Relaxed structures from a DFT study of interstitial vanadium inside the layer in free-standing monolayer 2H-MoS2

They can include metastable forms and reference structures, such as a clean host or a free molecule. Learned potentials proposed many of the starting structures, and made any amorphous part.

A slab (Mo36S72V, charge +2, net moment 3 μB), relaxed in r2SCAN+rVV10:
109
Lattice="19.0338 0 0 -9.5169 16.4837 0 0 0 19" pbc="T T F"
S 0.001 2.18 7.773
S -7.628 15.393 7.773
S 7.631 15.394 7.773
S 3.2 1.846 7.981
S 6.366 1.842 7.977
S 9.518 1.836 7.983
S 12.67 1.842 7.977
S 15.836 1.847 7.981
S -1.618 4.647 7.975
S 1.62 4.647 7.975
S 4.779 4.591 7.977
S 7.939 4.583 7.983
S 11.097 4.583 7.983
S 14.257 4.591 7.977
S -3.179 7.343 7.981
S 0.001 7.349 7.978
S 3.181 7.343 7.981
S 6.35 7.323 7.983
S 9.518 7.318 7.983
S 12.686 7.323 7.983
S 7.931 10.05 7.977
S 11.105 10.05 7.977
S -4.746 10.058 7.981
S -1.582 10.075 7.984
S 1.584 10.075 7.984
S 4.749 10.058 7.981
S -6.3 12.758 7.975
S -3.151 12.809 7.978
S 0.001 12.817 7.984
S 3.154 12.809 7.978
S 6.303 12.758 7.975
S 9.518 12.79 7.981
S -4.682 15.562 7.975
S -1.566 15.566 7.981
S 1.569 15.566 7.981
S 4.684 15.562 7.975
Mo 0.002 0 8.374
Mo 6.378 0.008 9.537
Mo 9.518 0.005 9.543
Mo 12.659 0.008 9.537
Mo -1.601 2.809 9.516
Mo 1.603 2.808 9.516
Mo 4.779 2.758 9.532
Mo 7.94 2.754 9.542
Mo 11.097 2.754 9.542
Mo 14.257 2.759 9.532
Mo 0.001 5.525 9.533
Mo 3.196 5.518 9.537
Mo 6.355 5.498 9.542
Mo 9.518 5.494 9.543
Mo 12.681 5.498 9.542
Mo 15.84 5.518 9.537
Mo -1.587 8.249 9.542
Mo 1.589 8.249 9.542
Mo 4.764 8.239 9.543
Mo 7.934 8.232 9.542
Mo 11.102 8.232 9.542
Mo 14.272 8.239 9.543
Mo -3.165 10.984 9.542
Mo 0.001 10.989 9.544
Mo 3.168 10.984 9.542
Mo 6.337 10.958 9.537
Mo 9.518 10.967 9.532
Mo 12.699 10.957 9.537
Mo -7.884 13.692 9.516
Mo -4.731 13.721 9.533
Mo -1.578 13.734 9.542
Mo 1.58 13.734 9.542
Mo 4.734 13.721 9.533
Mo 7.887 13.692 9.516
Mo -6.283 16.466 9.516
Mo 6.285 16.467 9.516
V 0.002 0 10.596
S 3.184 1.838 11.061
S 6.357 1.842 11.098
S 9.518 1.837 11.103
S 12.679 1.842 11.098
S 15.852 1.838 11.061
S -1.611 4.624 11.084
S 1.613 4.624 11.084
S 4.774 4.583 11.098
S 7.937 4.582 11.102
S 11.099 4.582 11.102
S 14.262 4.583 11.098
S -3.178 7.337 11.102
S 0.001 7.339 11.101
S 3.18 7.337 11.102
S 6.351 7.323 11.103
S 9.518 7.32 11.102
S 12.686 7.323 11.103
S -4.751 10.062 11.102
S -1.583 10.074 11.104
S 1.586 10.074 11.104
S 4.753 10.062 11.102
S 7.935 10.058 11.098
S 11.101 10.058 11.098
S -6.316 12.775 11.083
S -3.159 12.814 11.101
S 0.001 12.819 11.104
S 3.162 12.814 11.101
S 6.319 12.776 11.083
S 9.518 12.808 11.061
S -4.705 15.567 11.084
S -1.572 15.568 11.102
S 1.575 15.568 11.102
S 4.708 15.567 11.083
S 0.001 2.106 11.227
S -7.691 15.43 11.227
S 7.695 15.431 11.227

A slab (Mo36S72V, charge +2, net moment 1 μB), relaxed in r2SCAN+rVV10:
109
Lattice="19.0338 0 0 -9.5169 16.4837 0 0 0 19" pbc="T T F"
S 0.003 2.2 7.807
S -7.606 15.381 7.804
S 7.642 15.399 7.824
S 3.182 1.835 7.991
S 6.361 1.842 7.974
S 9.516 1.837 7.979
S 12.668 1.843 7.973
S 15.838 1.855 7.974
S 4.777 4.586 7.974
S 7.936 4.581 7.98
S 11.095 4.582 7.979
S 14.255 4.593 7.974
S -1.626 4.669 7.974
S 1.621 4.672 7.969
S 3.184 7.348 7.977
S 6.35 7.321 7.979
S 9.517 7.315 7.979
S 12.684 7.322 7.978
S -3.18 7.352 7.974
S 0.003 7.36 7.973
S 7.932 10.047 7.973
S 11.106 10.047 7.974
S -4.738 10.052 7.974
S -1.577 10.077 7.979
S 1.587 10.078 7.979
S 4.749 10.056 7.976
S -6.283 12.738 7.972
S -3.14 12.803 7.972
S 0.007 12.817 7.979
S 3.153 12.808 7.972
S 6.3 12.752 7.974
S 9.527 12.789 7.976
S -4.658 15.549 7.968
S -1.56 15.564 7.977
S 1.568 15.566 7.976
S 4.678 15.563 7.975
Mo 0.022 0.009 8.427
Mo 6.385 0.006 9.534
Mo 9.52 0.006 9.539
Mo 12.653 0.01 9.533
Mo -1.603 2.829 9.512
Mo 1.578 2.843 9.515
Mo 4.772 2.754 9.531
Mo 7.937 2.752 9.539
Mo 11.095 2.755 9.538
Mo 14.257 2.757 9.527
Mo 0.002 5.542 9.53
Mo 3.199 5.523 9.534
Mo 6.353 5.495 9.539
Mo 9.516 5.493 9.54
Mo 12.678 5.497 9.538
Mo 15.833 5.533 9.533
Mo 4.766 8.239 9.54
Mo 7.934 8.23 9.538
Mo 11.101 8.229 9.538
Mo 14.273 8.239 9.539
Mo -1.586 8.254 9.538
Mo 1.591 8.255 9.539
Mo 12.71 10.944 9.533
Mo -3.16 10.981 9.538
Mo 0.005 10.99 9.541
Mo 3.17 10.985 9.539
Mo 6.337 10.952 9.533
Mo 9.518 10.967 9.527
Mo -7.862 13.679 9.512
Mo -4.714 13.711 9.529
Mo -1.57 13.731 9.539
Mo 1.583 13.735 9.539
Mo 4.727 13.717 9.529
Mo 7.887 13.694 9.512
Mo -6.262 16.425 9.515
Mo 6.288 16.469 9.512
V 0.027 0.011 10.566
S 3.168 1.826 11.048
S 6.353 1.841 11.096
S 9.517 1.837 11.1
S 12.678 1.843 11.094
S 15.854 1.846 11.058
S -1.62 4.647 11.077
S 4.772 4.579 11.096
S 7.935 4.58 11.099
S 11.097 4.581 11.1
S 14.26 4.585 11.092
S 1.614 4.651 11.084
S -3.179 7.345 11.101
S 3.182 7.342 11.099
S 6.351 7.321 11.1
S 9.517 7.318 11.099
S 12.684 7.322 11.099
S 0.002 7.35 11.099
S -4.743 10.056 11.1
S -1.579 10.076 11.101
S 1.589 10.078 11.101
S 4.754 10.061 11.1
S 7.936 10.057 11.094
S 11.102 10.056 11.092
S -6.299 12.754 11.077
S -3.148 12.808 11.099
S 0.007 12.818 11.101
S 3.162 12.813 11.099
S 6.316 12.769 11.076
S 9.528 12.807 11.057
S -4.679 15.554 11.084
S -1.565 15.566 11.099
S 1.574 15.568 11.1
S 4.701 15.568 11.075
S -0.002 2.138 11.194
S -7.661 15.409 11.196
S 7.699 15.433 11.177

A slab (Mo36S72V, net moment 1 μB), relaxed in r2SCAN+rVV10:
109
Lattice="19.0338 0 0 -9.5169 16.4837 0 0 0 19" pbc="T T F"
S -0.001 2.182 7.79
S -7.627 15.39 7.789
S 7.626 15.391 7.789
S 3.18 1.835 7.98
S 6.357 1.836 7.968
S 9.516 1.833 7.972
S 12.675 1.836 7.968
S 15.851 1.836 7.981
S 4.768 4.586 7.968
S 7.934 4.58 7.971
S 11.098 4.58 7.972
S 14.263 4.586 7.968
S -1.616 4.658 7.966
S 1.614 4.658 7.966
S -3.178 7.347 7.967
S 3.177 7.347 7.967
S 6.346 7.323 7.972
S 9.516 7.32 7.971
S 12.686 7.323 7.972
S -0.001 7.357 7.964
S -4.742 10.056 7.966
S -1.581 10.075 7.969
S 1.58 10.075 7.969
S 4.741 10.057 7.967
S 7.928 10.058 7.968
S 11.104 10.058 7.967
S -6.29 12.754 7.965
S -3.145 12.803 7.963
S -0.001 12.813 7.969
S 3.144 12.803 7.964
S 6.289 12.754 7.966
S 9.516 12.809 7.98
S -4.675 15.552 7.965
S -1.565 15.56 7.967
S 1.564 15.56 7.967
S 4.674 15.552 7.966
Mo 0 -0.001 8.473
Mo 9.516 -0.001 9.529
Mo -1.588 2.825 9.508
Mo 1.585 2.825 9.508
Mo 4.767 2.751 9.52
Mo 7.934 2.75 9.528
Mo 11.098 2.75 9.528
Mo 14.265 2.751 9.52
Mo -3.192 5.528 9.525
Mo -0.001 5.543 9.522
Mo 3.19 5.528 9.525
Mo 6.349 5.495 9.528
Mo 9.516 5.493 9.529
Mo 12.682 5.495 9.528
Mo -4.759 8.241 9.529
Mo 4.758 8.241 9.529
Mo 7.931 8.235 9.528
Mo 11.101 8.235 9.528
Mo -1.587 8.254 9.529
Mo 1.585 8.254 9.529
Mo -6.325 10.954 9.524
Mo -3.161 10.981 9.528
Mo -0.001 10.988 9.53
Mo 3.16 10.981 9.529
Mo 6.323 10.954 9.525
Mo 9.516 10.977 9.52
Mo -7.863 13.695 9.507
Mo -4.716 13.71 9.521
Mo -1.575 13.728 9.528
Mo 1.574 13.728 9.529
Mo 4.715 13.71 9.522
Mo 7.862 13.696 9.507
Mo -6.277 16.443 9.507
Mo 6.276 16.443 9.508
Mo -3.134 16.481 9.524
Mo 3.132 16.481 9.525
V 0 -0.001 10.537
S 3.168 1.828 11.041
S 15.864 1.828 11.042
S 9.516 12.823 11.041
S 6.349 1.835 11.081
S 9.516 1.834 11.085
S 12.683 1.835 11.082
S -1.61 4.64 11.071
S 1.609 4.639 11.071
S 4.765 4.579 11.081
S 7.932 4.579 11.086
S 11.099 4.579 11.086
S 14.267 4.58 11.082
S -3.177 7.342 11.089
S -0.001 7.35 11.09
S 3.176 7.342 11.089
S 6.347 7.323 11.085
S 9.516 7.322 11.085
S 12.685 7.323 11.085
S -4.746 10.06 11.089
S -1.583 10.075 11.09
S 1.581 10.075 11.09
S 4.745 10.06 11.089
S 7.932 10.065 11.081
S 11.101 10.065 11.081
S -6.303 12.768 11.07
S -3.152 12.807 11.089
S -0.001 12.814 11.09
S 3.15 12.807 11.089
S 6.302 12.768 11.071
S -4.694 15.556 11.07
S -1.57 15.562 11.089
S 1.568 15.562 11.089
S 4.693 15.556 11.071
S -0.001 2.125 11.211
S -7.676 15.418 11.211
S 7.675 15.419 11.211

A slab (Mo36S72V, net moment 3 μB), relaxed in r2SCAN+rVV10:
109
Lattice="19.0338 0 0 -9.5169 16.4837 0 0 0 19" pbc="T T F"
S -7.62 15.382 7.714
S 7.626 15.383 7.718
S 0.001 2.138 7.795
S 3.193 1.838 7.977
S 6.361 1.835 7.97
S 9.518 1.831 7.977
S 12.675 1.835 7.971
S 15.843 1.839 7.977
S -1.611 4.637 7.969
S 1.613 4.637 7.969
S 4.771 4.585 7.973
S 7.936 4.579 7.977
S 11.1 4.579 7.977
S 14.265 4.586 7.974
S -3.175 7.342 7.973
S 0.001 7.347 7.972
S 3.177 7.342 7.973
S 6.347 7.323 7.977
S 9.518 7.319 7.977
S 12.689 7.323 7.977
S -4.744 10.06 7.974
S -1.581 10.075 7.976
S 1.583 10.075 7.976
S 4.747 10.06 7.973
S 7.93 10.056 7.971
S 11.106 10.056 7.971
S -6.304 12.765 7.972
S -3.152 12.809 7.97
S 0.001 12.815 7.975
S 3.155 12.809 7.97
S 6.307 12.765 7.971
S 9.518 12.801 7.977
S -4.699 15.562 7.973
S -1.569 15.561 7.972
S 1.572 15.561 7.972
S 4.702 15.563 7.973
Mo 9.521 16.432 8.349
Mo 6.375 0.001 9.528
Mo 12.661 0 9.528
Mo 4.775 2.749 9.525
Mo 7.937 2.749 9.533
Mo 11.099 2.749 9.533
Mo 14.262 2.75 9.525
Mo -1.62 2.805 9.513
Mo 1.622 2.805 9.513
Mo -3.185 5.52 9.53
Mo 0.001 5.523 9.527
Mo 3.188 5.52 9.529
Mo 6.352 5.495 9.533
Mo 9.518 5.492 9.534
Mo 12.684 5.495 9.533
Mo -4.757 8.24 9.534
Mo 4.759 8.24 9.534
Mo 7.933 8.234 9.533
Mo 11.103 8.234 9.533
Mo -1.586 8.25 9.534
Mo 1.588 8.25 9.534
Mo -3.163 10.985 9.534
Mo 0.001 10.988 9.535
Mo 3.166 10.984 9.533
Mo 6.333 10.959 9.529
Mo 9.518 10.973 9.524
Mo 12.703 10.959 9.529
Mo -7.887 13.7 9.512
Mo -4.73 13.718 9.526
Mo -1.578 13.73 9.533
Mo 1.58 13.73 9.533
Mo 4.732 13.719 9.526
Mo 7.89 13.698 9.511
Mo -6.305 16.467 9.513
Mo 0.001 16.481 9.533
Mo 6.307 16.469 9.513
V 9.52 16.437 10.658
S 3.179 1.831 11.057
S 6.353 1.834 11.088
S 9.518 1.831 11.09
S 12.683 1.834 11.088
S 15.857 1.831 11.057
S -1.605 4.618 11.078
S 1.608 4.619 11.078
S 4.767 4.579 11.086
S 7.934 4.578 11.091
S 11.102 4.578 11.091
S 14.27 4.579 11.086
S -3.174 7.337 11.093
S 0.001 7.339 11.091
S 3.176 7.337 11.093
S 6.348 7.323 11.09
S 9.518 7.321 11.091
S 12.688 7.323 11.09
S -4.748 10.064 11.092
S -1.582 10.074 11.094
S 1.585 10.074 11.093
S 4.751 10.064 11.092
S 7.934 10.064 11.087
S 11.102 10.064 11.087
S -6.318 12.78 11.074
S -3.159 12.813 11.093
S 0.001 12.817 11.093
S 3.162 12.813 11.092
S 6.32 12.78 11.074
S 9.518 12.816 11.053
S -4.717 15.568 11.071
S -1.574 15.563 11.092
S 1.577 15.563 11.092
S 4.719 15.568 11.071
S 0.001 2.083 11.205
S -7.668 15.409 11.286
S 7.673 15.41 11.282

A slab (Mo36S72V, charge +1), relaxed in r2SCAN+rVV10:
109
Lattice="19.0338 0 0 -9.5169 16.4837 0 0 0 19" pbc="T T F"
S -0.003 2.188 7.816
S -7.622 15.386 7.815
S 7.617 15.386 7.815
S 3.183 1.837 7.976
S 6.358 1.838 7.964
S 9.514 1.835 7.968
S 12.67 1.838 7.964
S 15.846 1.837 7.976
S 4.772 4.586 7.964
S 7.934 4.58 7.968
S 11.095 4.58 7.968
S 14.257 4.586 7.964
S -1.624 4.666 7.964
S 1.619 4.666 7.964
S -3.183 7.348 7.963
S 3.178 7.348 7.963
S 6.347 7.321 7.968
S 9.514 7.317 7.968
S 12.682 7.321 7.968
S -0.003 7.358 7.96
S -4.744 10.052 7.963
S -1.583 10.074 7.966
S 1.578 10.074 7.966
S 4.739 10.052 7.963
S 7.928 10.053 7.964
S 11.101 10.053 7.964
S -6.287 12.743 7.963
S 6.282 12.743 7.963
S -3.145 12.801 7.96
S -0.002 12.812 7.966
S 3.14 12.801 7.96
S 9.514 12.803 7.976
S -4.666 15.551 7.963
S -1.564 15.561 7.963
S 1.559 15.561 7.963
S 4.661 15.551 7.964
Mo 9.514 16.481 8.49
Mo 6.387 0.001 9.522
Mo 9.514 0.001 9.526
Mo 12.642 0.001 9.522
Mo -1.588 2.832 9.506
Mo 1.583 2.832 9.506
Mo 4.768 2.752 9.518
Mo 7.934 2.751 9.526
Mo 11.095 2.751 9.526
Mo 14.26 2.752 9.518
Mo -0.003 5.546 9.519
Mo 3.195 5.529 9.522
Mo 6.351 5.494 9.526
Mo 9.514 5.492 9.527
Mo 12.678 5.494 9.526
Mo 15.833 5.529 9.522
Mo 4.759 8.238 9.527
Mo 7.931 8.231 9.526
Mo 11.098 8.231 9.526
Mo 14.27 8.238 9.527
Mo -1.59 8.253 9.526
Mo 1.585 8.253 9.526
Mo 6.323 10.946 9.522
Mo 12.706 10.946 9.522
Mo -3.164 10.979 9.526
Mo -0.003 10.987 9.528
Mo 3.159 10.979 9.526
Mo 9.514 10.973 9.518
Mo -7.857 13.691 9.506
Mo -4.714 13.707 9.519
Mo -1.576 13.728 9.526
Mo 1.571 13.728 9.526
Mo 4.709 13.707 9.519
Mo 7.852 13.691 9.506
Mo -6.272 16.437 9.506
Mo 6.267 16.437 9.506
V 9.514 16.481 10.541
S 3.17 1.829 11.041
S 15.858 1.829 11.041
S 9.514 12.818 11.041
S 6.351 1.838 11.081
S 9.514 1.835 11.085
S 12.678 1.838 11.081
S -1.618 4.65 11.068
S 1.613 4.649 11.068
S 4.768 4.58 11.081
S 7.933 4.579 11.085
S 11.096 4.579 11.085
S 14.261 4.58 11.081
S -3.182 7.343 11.088
S 3.177 7.343 11.088
S 6.347 7.321 11.085
S 9.514 7.319 11.085
S 12.681 7.321 11.085
S -0.003 7.351 11.088
S -4.748 10.056 11.087
S -1.585 10.073 11.088
S 1.58 10.073 11.088
S 4.743 10.056 11.087
S 7.931 10.059 11.081
S 11.098 10.059 11.081
S -6.299 12.756 11.068
S -3.152 12.805 11.088
S -0.003 12.814 11.088
S 3.146 12.805 11.088
S 6.294 12.756 11.068
S -4.683 15.555 11.068
S -1.569 15.562 11.087
S 1.564 15.562 11.087
S 4.678 15.555 11.068
S -0.003 2.137 11.184
S -7.666 15.412 11.185
S 7.661 15.411 11.185

A slab (Mo36S72V, charge +1), relaxed in r2SCAN+rVV10:
109
Lattice="19.0338 0 0 -9.5169 16.4837 0 0 0 19" pbc="T T F"
S -1.584 4.801 7.84
S -7.737 15.457 7.842
S 4.568 15.457 7.841
S 6.357 1.836 7.942
S 9.507 1.836 7.941
S 12.668 1.831 7.949
S 1.599 4.598 7.949
S 4.769 4.584 7.946
S 7.932 4.584 7.941
S 11.095 4.584 7.945
S 14.266 4.598 7.948
S 3.184 7.333 7.941
S 6.35 7.324 7.941
S 9.514 7.324 7.941
S 12.68 7.334 7.94
S -3.19 7.391 7.937
S 0.021 7.391 7.937
S -4.751 10.077 7.936
S -1.585 10.091 7.936
S 1.582 10.077 7.936
S 4.759 10.061 7.941
S 7.932 10.064 7.946
S 11.106 10.061 7.941
S -6.297 12.772 7.939
S -3.157 12.812 7.937
S -0.013 12.812 7.937
S 3.127 12.772 7.938
S -4.691 15.552 7.939
S -1.585 15.561 7.936
S 1.522 15.552 7.938
S 0.001 1.83 7.978
S 3.196 1.831 7.951
S 15.864 1.831 7.978
S 6.335 12.801 7.95
S 9.53 12.802 7.951
S 7.933 15.569 7.98
Mo 6.375 0 9.501
Mo 9.489 0 9.5
V 17.45 0.916 9.5
Mo 4.776 2.748 9.501
Mo 11.088 2.748 9.499
Mo 1.626 2.769 9.5
Mo 7.932 2.755 9.5
Mo 14.238 2.769 9.499
Mo -1.584 3.194 9.499
Mo 3.182 5.508 9.5
Mo 6.351 5.498 9.5
Mo 9.513 5.498 9.5
Mo 12.682 5.508 9.499
Mo -3.181 5.58 9.498
Mo 0.012 5.58 9.499
Mo 4.767 8.238 9.5
Mo 7.932 8.236 9.5
Mo 11.097 8.238 9.5
Mo -4.771 8.267 9.499
Mo -1.585 8.279 9.499
Mo 1.602 8.267 9.5
Mo -6.329 10.964 9.501
Mo -3.167 10.991 9.5
Mo -0.003 10.991 9.5
Mo 3.159 10.964 9.5
Mo 6.338 10.975 9.501
Mo 9.526 10.975 9.501
Mo -7.861 13.685 9.502
Mo -4.725 13.718 9.501
Mo -1.585 13.732 9.501
Mo 1.556 13.718 9.5
Mo 4.691 13.685 9.5
Mo 7.932 13.692 9.501
Mo -9.128 16.261 9.501
Mo 5.96 16.261 9.5
Mo -6.264 16.45 9.501
Mo 3.095 16.45 9.5
S 0 1.831 11.021
S 12.669 1.832 11.05
S 15.864 1.831 11.02
S 1.598 4.598 11.05
S 14.266 4.598 11.049
S 7.932 15.57 11.021
S 3.196 1.832 11.051
S 6.358 1.837 11.06
S 9.507 1.837 11.059
S 4.768 4.584 11.055
S 7.932 4.584 11.059
S 11.096 4.584 11.054
S 3.183 7.333 11.059
S 6.35 7.323 11.06
S 9.514 7.323 11.059
S 12.681 7.333 11.059
S -3.19 7.39 11.061
S 0.02 7.39 11.061
S -4.751 10.076 11.065
S -1.585 10.09 11.064
S 1.582 10.077 11.064
S 4.758 10.061 11.06
S 7.932 10.063 11.055
S 11.106 10.061 11.06
S -6.297 12.772 11.063
S -3.156 12.812 11.065
S -0.013 12.812 11.064
S 3.127 12.772 11.062
S 6.334 12.801 11.051
S 9.529 12.802 11.052
S -4.691 15.552 11.064
S -1.584 15.561 11.065
S 1.522 15.552 11.062
S -1.585 4.801 11.157
S -7.737 15.457 11.16
S 4.568 15.457 11.159

A slab (Mo36S72V, charge +1, net moment 2 μB), relaxed in r2SCAN+rVV10:
109
Lattice="19.0338 0 0 -9.5169 16.4837 0 0 0 19" pbc="T T F"
S -0.005 2.197 7.776
S -7.616 15.381 7.775
S 7.654 15.408 7.792
S 3.173 1.832 7.996
S 6.354 1.838 7.974
S 9.515 1.835 7.979
S 12.671 1.84 7.973
S 15.841 1.853 7.977
S 4.769 4.583 7.975
S 7.932 4.579 7.98
S 11.095 4.581 7.978
S 14.258 4.592 7.974
S -1.621 4.662 7.973
S 1.612 4.662 7.967
S 3.181 7.347 7.977
S 6.347 7.321 7.979
S 9.516 7.317 7.978
S 12.685 7.323 7.979
S -3.178 7.35 7.974
S 0.002 7.359 7.973
S -4.74 10.055 7.974
S -1.577 10.078 7.978
S 1.588 10.08 7.978
S 4.751 10.061 7.976
S 7.93 10.051 7.973
S 11.107 10.05 7.974
S -6.29 12.747 7.973
S -3.142 12.805 7.972
S 0.007 12.818 7.978
S 3.158 12.812 7.973
S 6.311 12.766 7.976
S 9.526 12.79 7.976
S -4.674 15.548 7.967
S -1.564 15.564 7.977
S 1.573 15.566 7.976
S 4.695 15.565 7.975
Mo 0.027 0.015 8.418
Mo 6.377 0.001 9.533
Mo 9.52 0.003 9.538
Mo 12.661 0.007 9.533
Mo 7.932 2.749 9.537
Mo -1.607 2.826 9.513
Mo 1.572 2.838 9.515
Mo 4.767 2.751 9.53
Mo 11.095 2.753 9.536
Mo 14.258 2.757 9.527
Mo -3.195 5.532 9.532
Mo 0.001 5.541 9.53
Mo 3.191 5.522 9.533
Mo 6.348 5.494 9.537
Mo 9.514 5.492 9.538
Mo 12.679 5.497 9.536
Mo -4.759 8.241 9.537
Mo 4.763 8.242 9.538
Mo 7.932 8.231 9.536
Mo 11.101 8.231 9.536
Mo -1.585 8.256 9.537
Mo 1.59 8.257 9.538
Mo -6.323 10.949 9.532
Mo -3.16 10.982 9.537
Mo 0.006 10.992 9.539
Mo 3.171 10.988 9.537
Mo 6.337 10.96 9.532
Mo 9.517 10.968 9.526
Mo -7.876 13.678 9.512
Mo -4.718 13.713 9.529
Mo -1.571 13.731 9.537
Mo 1.585 13.735 9.537
Mo 4.734 13.721 9.529
Mo 7.903 13.703 9.512
Mo -6.274 16.426 9.514
Mo 6.302 16.473 9.512
V 0.031 0.017 10.565
S 3.159 1.823 11.045
S 6.347 1.836 11.093
S 9.515 1.835 11.096
S 12.68 1.84 11.092
S 15.856 1.846 11.056
S -1.615 4.642 11.078
S 1.606 4.642 11.085
S 4.765 4.577 11.093
S 7.931 4.578 11.095
S 11.097 4.58 11.096
S 14.263 4.585 11.09
S -3.177 7.345 11.098
S 3.179 7.342 11.097
S 6.348 7.321 11.096
S 9.516 7.319 11.096
S 12.685 7.323 11.095
S 0.002 7.351 11.097
S -4.744 10.059 11.098
S -1.578 10.078 11.098
S 1.589 10.079 11.099
S 4.755 10.066 11.097
S 7.934 10.06 11.091
S 11.103 10.058 11.09
S -6.305 12.763 11.077
S -3.15 12.809 11.097
S 0.007 12.819 11.098
S 3.166 12.816 11.097
S 6.327 12.782 11.074
S 9.527 12.806 11.056
S -4.694 15.552 11.084
S -1.569 15.565 11.096
S 1.578 15.568 11.097
S 4.717 15.57 11.075
S -0.008 2.131 11.225
S -7.674 15.41 11.224
S 7.714 15.442 11.21

A slab (Mo36S72V, charge +1, net moment 4 μB), relaxed in r2SCAN+rVV10:
109
Lattice="19.0338 0 0 -9.5169 16.4837 0 0 0 19" pbc="T T F"
S -0.007 2.204 7.756
S -7.607 15.372 7.752
S 7.654 15.408 7.796
S 3.19 1.84 7.974
S 6.363 1.839 7.971
S 9.519 1.836 7.978
S 12.674 1.842 7.973
S 15.842 1.85 7.977
S 4.775 4.589 7.971
S 7.937 4.582 7.977
S 11.098 4.582 7.978
S 14.26 4.592 7.974
S -1.62 4.652 7.975
S 1.618 4.651 7.971
S -3.177 7.347 7.976
S 3.181 7.346 7.974
S 6.35 7.324 7.978
S 9.519 7.319 7.978
S 12.687 7.324 7.98
S 0.002 7.353 7.972
S -4.742 10.058 7.976
S -1.579 10.076 7.979
S 1.586 10.077 7.977
S 4.749 10.06 7.974
S 7.933 10.054 7.973
S 11.108 10.052 7.974
S -6.297 12.754 7.976
S -3.147 12.807 7.972
S 0.004 12.817 7.978
S 3.155 12.81 7.971
S 6.305 12.762 7.969
S 9.524 12.794 7.977
S -4.678 15.558 7.972
S -1.563 15.563 7.974
S 1.571 15.565 7.974
S 4.689 15.561 7.969
Mo 0.043 0.02 8.311
Mo 6.382 0.004 9.531
Mo 9.52 0.002 9.536
Mo 12.659 0.005 9.53
Mo -1.599 2.809 9.515
Mo 1.598 2.811 9.511
Mo 4.773 2.754 9.524
Mo 7.937 2.753 9.535
Mo 11.098 2.753 9.535
Mo 14.262 2.759 9.528
Mo 0.001 5.533 9.529
Mo 3.195 5.523 9.53
Mo 6.353 5.496 9.535
Mo 9.518 5.494 9.537
Mo 12.682 5.497 9.537
Mo 15.839 5.525 9.533
Mo -4.758 8.241 9.539
Mo 4.763 8.242 9.536
Mo 7.934 8.233 9.536
Mo 11.102 8.233 9.537
Mo -1.584 8.252 9.537
Mo 1.59 8.252 9.536
Mo -3.161 10.984 9.538
Mo 0.004 10.99 9.538
Mo 3.169 10.985 9.535
Mo 6.335 10.959 9.53
Mo 9.521 10.97 9.528
Mo 12.705 10.952 9.534
Mo -7.882 13.694 9.515
Mo -4.723 13.716 9.529
Mo -1.574 13.732 9.536
Mo 1.582 13.734 9.535
Mo 4.733 13.721 9.526
Mo 7.892 13.687 9.511
Mo -6.284 16.46 9.511
Mo 6.283 16.474 9.511
V 0.04 0.018 10.64
S 3.177 1.833 11.054
S 6.353 1.839 11.089
S 9.518 1.836 11.094
S 12.682 1.839 11.09
S 15.856 1.838 11.059
S -1.612 4.631 11.076
S 1.612 4.629 11.076
S 4.77 4.581 11.089
S 7.935 4.58 11.094
S 11.099 4.58 11.096
S 14.264 4.584 11.093
S -3.175 7.341 11.098
S 0.003 7.344 11.096
S 3.18 7.34 11.095
S 6.35 7.323 11.094
S 9.517 7.321 11.096
S 12.687 7.324 11.096
S -4.746 10.062 11.098
S -1.579 10.076 11.098
S 1.588 10.076 11.097
S 4.754 10.064 11.095
S 7.935 10.062 11.09
S 11.103 10.06 11.093
S -6.311 12.771 11.076
S -3.154 12.812 11.097
S 0.005 12.819 11.097
S 3.164 12.815 11.094
S 6.32 12.779 11.076
S 9.521 12.812 11.058
S -4.7 15.564 11.076
S -1.569 15.566 11.095
S 1.577 15.567 11.095
S 4.71 15.566 11.076
S -0.001 2.137 11.243
S -7.661 15.411 11.248
S 7.71 15.44 11.189
